Computed properties of Y2Cu2O5 (P42/m)

Y2Cu2O5 was modelled from La2Ni2O5 (P42/m; itself a constructed crystal) by replacing La by Y, then replacing Ni by Co, then replacing Co by Cu.

The geometry is from PBEsol (our DFT code, 420 eV cutoff) under symmetry constraints. Values from the machine-learned potential PET-OMat-S follow a separate relaxation.

Computing times, on virtual CPUs of a shared AMD EPYC server
Method | k-points | One run
PBEsol (our DFT code) | 5×5×6 | 42 s on 1 CPU
r2SCAN (our DFT code) | 5×5×6 | 44 s on 1 CPU
HSE06 (VASP) | 3×3×3 | not given
PET-OMat-S | n/a | under 1 s on 1 CPU
PBEsol+DMFT (w2dynamics) | 6×6×6 | not given
One run is the wall time to compute the 18-atom cell from scratch, at fixed geometry with those k-points, plus any analysis of its bands, orbitals and charges, which differs between methods. DMFT's k-points and times are for primitive cells, which can have fewer atoms, and one run covers its bands and all the iterations of its loop.

The density of states is a broadened average over interpolated bands, and can be 20% or more from the value at the Fermi level itself.

The crystal is tetragonal (P42/m). Its primitive cell in extended XYZ format, in Å:
18
Lattice="6.2328 0 0 0 6.2328 0 0 0 5.3742" pbc="T T T"
O 0 0 1.344
O 0 0 4.031
O 1.245 3.725 1.284
O 4.988 2.507 4.09
O 2.507 1.245 3.971
O 3.725 4.988 1.403
O 4.988 2.507 1.284
O 1.245 3.725 4.09
O 3.725 4.988 3.971
O 2.507 1.245 1.403
Cu 2.541 4.356 0
Cu 3.692 1.877 0
Cu 1.877 2.541 2.687
Cu 4.356 3.692 2.687
Y 0.679 1.629 0
Y 5.554 4.604 0
Y 4.604 0.679 2.687
Y 1.629 5.554 2.687

Property | PBEsol | PET-OMat-S
Formation energy (eV/atom) | −2.253 | n/a
Volume per atom (Å³) | 11.60 | 12.07
Bulk modulus (GPa) | 160 | 142
Density of states within 0.4 eV of E_F (states/eV per atom) | 0.34 | n/a
Shear modulus (GPa) | 53 | 45

It has no band gap in PBEsol, and the states at the Fermi level are mainly O p and Cu d. The hybrid HSE06 in our DFT code has no result, as its electronic state failed the program's own checks. The hybrid HSE12s in our DFT code has no result, as its electronic state failed the program's own checks. Dynamical mean-field theory (PBEsol+DMFT in w2dynamics; U = 9.4 eV and J = 0.98 eV on Cu d; a static U of 8 eV on O p) describes the paramagnet at 600 K. Such results depend on U and J, and a gap is typically 0.6 eV off. The paramagnet is an insulator, whose states are 41% Cu d just below the gap and 78% just above. It has a gap of about 1.7 eV and unscreened d moments of up to 0.8 μB.

At 0 K, PBEsol finds no imaginary vibration at the zone centre.